Relaxed surfaces of BaRu2Si2 (Fddd)

Miller indices refer to the conventional cell with roughly a = 6.4 Å, b = 10.3 Å, c = 12.2 Å. A slab's termination, or an adsorbate's site, needn't be the most stable one. Unless it was free, the lattice is the bulk crystal's, which may come from another functional.

A (111) slab (6 Ba, 12 Ru and 12 Si atoms), relaxed in r2SCAN:
30
Lattice="6.1219 0 0 -1.71 6.6419 0 0 0 29.5545" pbc="T T F"
Ba 3.165 2.815 7.878
Si 1.545 5.792 8.408
Ru -0.058 4.177 8.661
Si 0.245 2.066 9.491
Ru 4.82 0.271 9.701
Ru 1.727 0.297 9.767
Si 4.579 5.156 10.109
Ru 4.767 3.003 11.039
Si 3.279 1.192 11.26
Ba 1.695 4.364 11.634
Ba 0.36 0.501 12.907
Si 4.948 3.631 13.283
Ru 3.418 1.844 13.522
Si 1.894 6.384 14.523
Ru 0.361 4.596 14.77
Ru 3.418 4.625 14.785
Si 1.885 2.838 15.031
Ru 2.071 0.736 16.032
Si -1.169 5.591 16.271
Ba 5.129 2.078 16.647
Ba 2.084 4.857 17.92
Si 2.21 1.387 18.295
Ru -0.988 6.219 18.516
Si -0.801 4.066 19.445
Ru 3.762 2.282 19.787
Ru 0.669 2.308 19.853
Si 5.244 0.513 20.063
Ru 3.837 5.044 20.893
Si 2.234 3.429 21.146
Ba 0.614 6.407 21.677

A (110) slab (8 Ba, 16 Ru and 16 Si atoms), relaxed in r2SCAN:
40
Lattice="6.1219 0 0 0 12.0946 0 0 0 25.9507" pbc="T T F"
Si 0.129 3.028 8.032
Si 3.19 12.09 8.032
Ba 1.837 5.853 8.743
Ba 4.898 9.265 8.743
Ru 4.762 1.454 8.883
Ru 1.701 1.569 8.883
Ru 4.706 4.44 8.974
Ru 1.645 10.679 8.974
Si 0.186 0.088 9.937
Si 3.247 2.936 9.937
Si 5.024 6.028 10.583
Si 1.963 9.091 10.583
Ru 0.418 7.554 11.499
Ru 3.479 7.564 11.499
Ba 0.325 3.043 11.638
Ru 3.445 4.517 11.647
Ru 0.384 10.601 11.647
Ba 3.386 12.075 11.638
Si 1.915 6.067 12.504
Si 4.976 9.051 12.504
Si 0.513 0.02 13.446
Si 3.574 3.003 13.446
Ru 2.044 4.554 14.303
Ba 5.164 6.028 14.313
Ba 2.103 9.091 14.313
Ru 5.105 10.564 14.303
Ru 2.01 1.507 14.451
Ru 5.071 1.517 14.451
Si 0.465 3.043 15.367
Si 3.526 12.075 15.367
Si 2.242 6.135 16.013
Si 5.303 8.983 16.013
Ru 0.783 4.631 16.977
Ru 3.844 10.487 16.977
Ru 3.788 7.502 17.068
Ru 0.727 7.617 17.068
Ba 3.652 3.218 17.208
Ba 0.591 11.901 17.208
Si 5.36 6.043 17.919
Si 2.299 9.075 17.919

A (101) slab (8 Ba, 16 Ru and 16 Si atoms), relaxed in r2SCAN:
40
Lattice="6.8584 0 0 0 10.3942 0 0 0 25.7984" pbc="T T F"
Ru 4.013 0.18 8.005
Ru 0.583 2.419 8.005
Ba 5.214 5.135 8.562
Ba 1.785 7.857 8.562
Si 1.677 4.274 8.743
Si 5.106 8.719 8.743
Si 1.919 0.723 8.756
Si 5.348 1.875 8.756
Ru 3.223 2.635 9.395
Ru 6.652 10.358 9.395
Ru 2.461 5.226 10.724
Ru 5.89 7.767 10.724
Si 0.376 5.963 11.441
Si 3.806 7.03 11.441
Ba 3.819 0.016 11.491
Ba 0.389 2.582 11.491
Si 3.794 3.398 11.494
Si 0.365 9.595 11.494
Ru 5.146 5.199 12.165
Ru 1.717 7.794 12.165
Ru 0.939 0.002 13.634
Ru 4.369 2.597 13.634
Si 5.721 4.398 14.304
Ba 2.267 5.213 14.308
Ba 5.696 7.78 14.308
Si 2.291 8.595 14.304
Si 5.709 0.766 14.358
Si 2.28 1.833 14.358
Ru 3.624 0.029 15.074
Ru 0.195 2.57 15.074
Ru 6.291 5.16 16.404
Ru 2.862 7.832 16.404
Si 4.166 5.921 17.043
Si 0.737 7.072 17.043
Si 0.979 3.522 17.055
Si 4.408 9.471 17.055
Ba 4.3 2.66 17.237
Ba 0.871 10.332 17.237
Ru 2.073 5.377 17.794
Ru 5.502 7.616 17.794
